Relaxed surfaces of SnZnIn2O6 (Ibca)

Miller indices refer to the conventional cell with roughly a = 9.9 Å, b = 9.9 Å, c = 9.9 Å. A slab's termination, or an adsorbate's site, needn't be the most stable one. Unless it was free, the lattice is the bulk crystal's, which may come from another functional.

A (111) slab (32 In, 96 O, 16 Sn and 16 Zn atoms), relaxed in r2SCAN+rVV10:
160
Lattice="14.0482 0 0 -7.0305 12.1802 0 0 0 25.0544" pbc="T T F"
O 1.629 0.871 7.245
O 12.439 0.93 7.172
O 6.944 10.281 7.242
O 3.486 10.347 7.545
O 1.621 6.913 7.561
O 8.925 7.239 7.625
O 0.168 10.207 7.647
O 3.149 4.098 7.718
O -2.253 4.76 7.689
O -1.887 7.382 7.688
O -3.646 9.95 7.675
O 8.827 0.841 7.774
O 0.295 3.995 7.779
In -0.302 5.958 7.903
In 1.951 9.047 7.926
In -1.428 2.84 8.03
Zn -1.804 9.371 8.039
O 5.423 5.334 8.113
Sn -3.508 6.186 8.149
Zn 5.264 9.535 8.118
Sn 7.008 12.137 8.1
Zn 1.706 2.687 8.231
Sn 3.39 6.01 8.234
In -3.863 11.969 8.195
In 10.768 0.109 8.291
In 8.505 9.277 8.296
Sn 0.102 12.128 8.346
In 7.251 6.211 8.435
Zn 8.846 2.691 8.535
In 4.909 3.233 8.466
O 6.626 2.041 8.596
O 8.886 4.707 8.565
O 3.867 7.941 8.64
O -1.816 11.616 8.773
O 6.639 8.215 9.037
O 3.518 1.699 9.099
O 10.86 2.268 9.108
O -0.017 1.72 9.258
O -5.536 11.233 9.347
O 5.442 11.287 9.253
O -0.12 6.241 10.034
O -1.607 8.997 10.043
O 1.528 9.009 10.003
O -3.442 6.306 10.196
O 3.272 5.815 10.261
O 0.353 12.055 10.373
O 8.874 8.693 10.502
O 10.162 0.03 10.574
O 8.645 2.746 10.604
O 1.949 3.286 10.642
O 5.095 3.4 10.616
O 7.241 5.999 10.582
In 9.037 4.864 10.821
In 3.286 7.962 10.799
In 6.735 1.934 10.903
In -1.52 11.021 10.89
Sn -0.028 8.1 11.018
Sn 3.476 2.041 11.126
Sn 10.549 1.98 11.118
Zn 5.256 5.331 11.082
Zn -1.766 5.393 11.146
Sn 6.999 8.083 11.066
In 1.448 5.19 11.241
In -3.296 8.235 11.247
In 0.243 2.12 11.275
Zn -5.341 10.868 11.27
Zn 1.771 10.878 11.295
In 4.992 11.304 11.279
O 1.946 0.726 11.601
O 5.048 0.788 11.625
O 10.873 4.007 11.638
O 5.134 7.325 11.631
O 6.692 10.052 11.583
O 12.403 1.271 11.667
O -0.376 4.229 11.946
O 3.489 9.757 11.871
O -3.237 10.32 11.893
O 1.563 7.204 12.018
O -1.58 7.184 12.136
O -0.018 9.89 12.072
O 8.572 4.94 12.919
O 7.01 2.234 12.983
O 5.429 4.92 13.037
O 7.368 7.895 13.108
O 10.23 1.804 13.161
O 3.504 2.367 13.183
O 1.858 4.799 13.424
O -3.881 8.117 13.417
O -5.411 10.853 13.388
O 1.944 11.336 13.429
O 0.3 2.072 13.471
O 5.046 11.398 13.453
In 2 0.82 13.776
Zn 5.221 1.246 13.759
Zn 12.333 1.256 13.784
In 10.288 3.889 13.807
In 5.545 6.934 13.814
In 6.749 10.004 13.779
Zn 8.758 6.731 13.908
Sn -3.557 10.144 13.936
Sn 3.516 10.083 13.929
Sn -0.007 4.041 13.988
Sn 7.02 4.024 14.036
Zn 1.736 6.793 13.972
In 8.512 1.103 14.164
In -2.045 7.259 14.233
In 0.257 10.19 14.152
In 3.706 4.162 14.255
O 1.897 8.724 14.439
O 5.043 8.838 14.412
O -0.249 6.125 14.472
O -1.653 9.378 14.451
O -3.17 12.094 14.481
O -1.882 3.431 14.552
O 6.639 0.069 14.682
O 3.721 6.309 14.793
O 10.434 5.818 14.859
O 8.599 3.126 15.012
O 7.112 5.883 15.021
O 5.464 3.115 15.052
O 12.528 0.891 15.707
O 1.55 0.837 15.801
O 7.009 10.404 15.796
O -3.868 9.856 15.946
O 0.353 3.909 16.018
O 3.474 10.425 15.956
O 8.808 0.508 16.281
O 3.125 4.183 16.414
O -1.894 7.417 16.489
Zn -1.854 9.433 16.52
O 0.366 10.083 16.458
In -0.259 5.913 16.619
In 2.083 8.891 16.588
Sn -0.14 12.176 16.708
In -1.513 2.847 16.758
Sn 3.603 6.114 16.821
Zn 5.286 9.437 16.824
In -3.776 12.015 16.763
In 10.855 0.155 16.86
Zn 1.729 2.588 16.937
Sn 10.5 5.938 16.905
O 1.569 6.79 16.942
Zn 8.796 2.752 17.015
In 8.421 9.284 17.024
Sn 7.001 12.167 16.954
In 5.041 3.077 17.128
In 7.294 6.166 17.151
O 3.844 8.026 17.336
O 6.697 8.129 17.275
O -1.835 11.283 17.281
O 6.824 1.917 17.407
O 10.638 2.174 17.38
O 8.879 4.742 17.367
O -1.933 4.885 17.43
O 9.245 7.364 17.366
O 3.506 1.776 17.509
O 5.371 5.211 17.493
O 0.048 1.843 17.812
O 5.363 11.253 17.809
O -5.446 11.194 17.883

A (111) slab (48 In, 144 O, 24 Sn and 24 Zn atoms), relaxed in r2SCAN+rVV10 with the first 80 atoms held:
240
Lattice="14.0482 0 0 -7.0305 12.1802 0 0 0 30.7929" pbc="T T F"
O 5.426 4.903 12.908
O 8.562 4.967 12.948
O 7.03 2.213 12.96
O 10.234 1.796 13.141
O 3.477 2.34 13.139
O 7.363 7.927 13.147
O 1.85 4.758 13.422
O -3.887 8.128 13.431
O 1.939 11.389 13.418
O 0.273 2.03 13.472
O -5.397 10.872 13.456
O 5.075 11.405 13.491
In 2.002 0.835 13.75
In 5.511 6.925 13.75
Zn 5.254 1.25 13.774
Zn 12.278 1.25 13.774
In 10.282 3.892 13.767
In 6.767 9.982 13.767
Sn -0.016 4.03 13.962
Sn 7.008 4.03 13.962
Sn -3.531 10.12 13.962
Sn 3.493 10.12 13.962
Zn 1.738 6.809 14.149
Zn 8.763 6.809 14.149
In 8.506 1.134 14.174
In 3.734 4.167 14.157
In -2.034 7.224 14.174
In 0.219 10.257 14.157
O 1.911 8.835 14.432
O -1.882 3.301 14.501
O -0.305 6.029 14.452
O 5.046 8.85 14.506
O -1.665 9.368 14.467
O -3.176 12.111 14.492
O 6.653 0.132 14.777
O 10.539 5.719 14.784
O 3.782 6.263 14.783
O 5.455 3.092 14.976
O 8.59 3.156 15.015
O 6.986 5.846 14.964
O 12.45 0.838 15.778
O 1.538 0.903 15.817
O 7.024 10.329 15.829
O 0.339 3.863 16.016
O -3.82 9.912 16.01
O 3.47 10.455 16.009
O 8.874 0.693 16.292
O 3.137 4.063 16.3
O 1.627 6.807 16.325
O 8.963 7.325 16.287
O 0.267 10.146 16.341
O -1.949 7.34 16.361
In -1.514 2.86 16.619
In -0.257 5.918 16.636
In 1.995 8.95 16.619
Zn -1.777 9.366 16.644
Zn 5.247 9.366 16.644
In -3.773 12.008 16.636
Sn 3.493 6.055 16.831
Sn 10.517 6.055 16.831
Sn -0.022 12.145 16.831
Sn 7.002 12.145 16.831
In 10.758 0.102 17.026
Zn 1.738 2.744 17.018
Zn 8.763 2.744 17.018
In 4.99 3.16 17.043
In 7.243 6.192 17.026
In 8.499 9.25 17.043
O 6.719 1.964 17.321
O 8.935 4.77 17.301
O 5.359 5.303 17.337
O -1.978 4.785 17.375
O 3.848 8.047 17.362
O -1.888 11.417 17.37
O 6.646 8.247 17.646
O 3.515 1.655 17.654
O 10.806 2.198 17.652
O -0.038 1.781 17.833
O 5.448 11.207 17.845
O -5.465 11.271 17.884
O 1.623 0.863 7.223
O 12.437 0.921 7.163
O 6.938 10.274 7.234
O 3.488 10.339 7.547
O 1.62 6.915 7.58
O 8.928 7.243 7.622
O 0.294 3.989 7.745
O 3.15 4.111 7.717
O -2.248 4.758 7.74
O -1.886 7.375 7.699
O -3.641 9.939 7.666
O 0.171 10.196 7.658
O 8.827 0.836 7.765
In -0.298 5.951 7.923
In -1.427 2.831 8.019
In 1.954 9.044 7.95
Zn -1.801 9.362 8.048
Zn 5.263 9.53 8.13
Sn 7.007 12.131 8.09
Zn 1.701 2.684 8.213
O 5.42 5.343 8.169
Sn -3.512 6.187 8.164
In -3.865 11.962 8.168
In 10.767 0.102 8.286
Sn 3.383 6.017 8.258
In 8.505 9.28 8.288
Sn 0.102 12.124 8.334
In 4.906 3.223 8.442
In 7.257 6.221 8.44
Zn 8.841 2.694 8.528
O 6.626 2.038 8.566
O 8.883 4.715 8.572
O 3.862 7.945 8.673
O -1.819 11.617 8.761
O 6.649 8.225 9.048
O 3.503 1.693 9.069
O 10.854 2.257 9.09
O -0.012 1.719 9.242
O -5.533 11.23 9.33
O 5.445 11.283 9.255
O -0.095 6.244 10.05
O 1.536 9.015 10.035
O -1.6 8.998 10.055
O -3.454 6.316 10.207
O 3.274 5.823 10.289
O 0.35 12.056 10.359
O 8.882 8.713 10.509
O 10.159 0.021 10.566
O 8.638 2.754 10.594
O 1.945 3.288 10.641
O 5.09 3.374 10.581
O 7.241 6.018 10.585
In 9.024 4.877 10.848
In 3.269 7.97 10.846
In 6.73 1.927 10.883
In -1.525 11.02 10.882
Zn 5.25 5.338 10.992
Sn -0.015 8.103 11.05
Sn 3.47 2.026 11.095
Sn 10.541 1.975 11.098
Zn -1.763 5.387 11.12
Sn 7.019 8.094 11.081
In 0.237 2.111 11.262
In 1.456 5.194 11.286
In -3.299 8.241 11.26
Zn -5.321 10.868 11.263
Zn 1.766 10.899 11.314
In 4.996 11.304 11.284
O 1.933 0.707 11.578
O 5.046 0.78 11.621
O 12.395 1.26 11.642
O 10.87 4.003 11.616
O 5.143 7.364 11.623
O 6.717 10.075 11.589
O -0.389 4.205 11.927
O 3.511 9.773 11.909
O -3.246 10.331 11.909
O -1.581 7.18 12.108
O 1.558 7.206 12.094
O -0.027 9.912 12.081
O -0.011 6.262 18.712
O -1.597 8.969 18.699
O 1.543 8.995 18.684
O 3.207 5.844 18.884
O -3.55 6.402 18.884
O 0.351 11.97 18.865
O 8.646 2.735 19.151
O 1.946 3.214 19.172
O 5.059 3.287 19.215
O 7.293 6.099 19.203
O 8.867 8.81 19.169
O 3.14 12.171 19.176
In 6.755 1.883 19.531
In 9.014 4.871 19.509
Zn -1.805 5.275 19.479
Zn 5.282 5.307 19.53
In 3.261 7.934 19.533
In -1.495 10.981 19.507
Sn 3.522 1.968 19.698
Sn 10.499 2.019 19.695
Sn -0.023 8.071 19.743
Sn 6.99 8.081 19.712
Zn 1.725 10.788 19.673
Zn -5.288 10.837 19.801
In 0.262 2.068 19.91
In 1.487 5.155 19.911
In -3.308 8.204 19.947
In 4.986 11.297 19.945
O 1.902 0.62 20.212
O 5.047 0.707 20.152
O 12.402 1.24 20.198
O 10.881 3.974 20.227
O 6.769 10.157 20.208
O 5.128 7.462 20.284
O -0.388 4.118 20.433
O -3.313 10.352 20.504
O 3.416 9.859 20.586
O 1.561 7.177 20.738
O 0.056 9.93 20.743
O -1.574 7.16 20.758
O 5.494 4.944 21.462
O 8.565 4.892 21.538
O 7.004 2.275 21.551
O 10.187 1.738 21.703
O 3.489 2.301 21.724
O 7.361 7.95 21.744
O 1.78 4.557 22.031
O -3.901 8.23 22.12
O 0.366 1.956 22.227
O 5.127 11.46 22.221
Zn 12.199 1.3 22.265
In 2.086 0.772 22.351
In 6.753 9.954 22.353
In 10.273 3.893 22.507
Sn -0.14 4.051 22.458
In 5.505 6.895 22.505
Sn -3.421 10.158 22.535
Zn 5.291 1.31 22.579
In 3.827 4.213 22.625
Sn 3.473 9.987 22.629
O -5.458 10.832 22.623
Sn 7.003 4.044 22.703
Zn 8.747 6.644 22.663
Zn 1.762 6.812 22.745
In 8.419 1.163 22.774
In -1.993 7.13 22.843
In 0.26 10.223 22.87
O 6.698 0.006 23.048
O 12.213 3.158 23.027
O -0.21 5.979 23.135
O 3.603 6.235 23.127
O 1.848 8.8 23.094
O 2.209 11.417 23.053
O -3.188 12.064 23.076
O 10.522 5.835 23.246
O 5.082 8.932 23.171
O -1.659 9.259 23.213
O 5.369 3.131 23.57
O 8.604 3.074 23.63
O 7.072 5.901 23.559
